Relaxed crystal structures

Cd2Si2Sb3P (C2), relaxed in r2SCAN:
{"group": "C2", "cell": {"a": 13.002, "b": 6.235, "c": 6.133, "beta": 116.62}, "sites": [["Cd", "4c", 0.1158, 0, 0.8459], ["Si", "4c", 0.1179, 0.5398, 0.3867], ["Sb", "2a", 0, 0.3106, 0], ["Sb", "4c", 0.2503, 0.7773, 0.2773], ["P", "2b", 0, 0.7317, 0.5]]}

Zn2Si2Sb3P (C2), relaxed in r2SCAN:
{"group": "C2", "cell": {"a": 12.866, "b": 5.915, "c": 5.869, "beta": 116.23}, "sites": [["Zn", "4c", 0.1158, 0, 0.8427], ["Si", "4c", 0.1185, 0.543, 0.3877], ["Sb", "2a", 0, 0.2847, 0], ["Sb", "4c", 0.2504, 0.7759, 0.252], ["P", "2b", 0, 0.7584, 0.5]]}
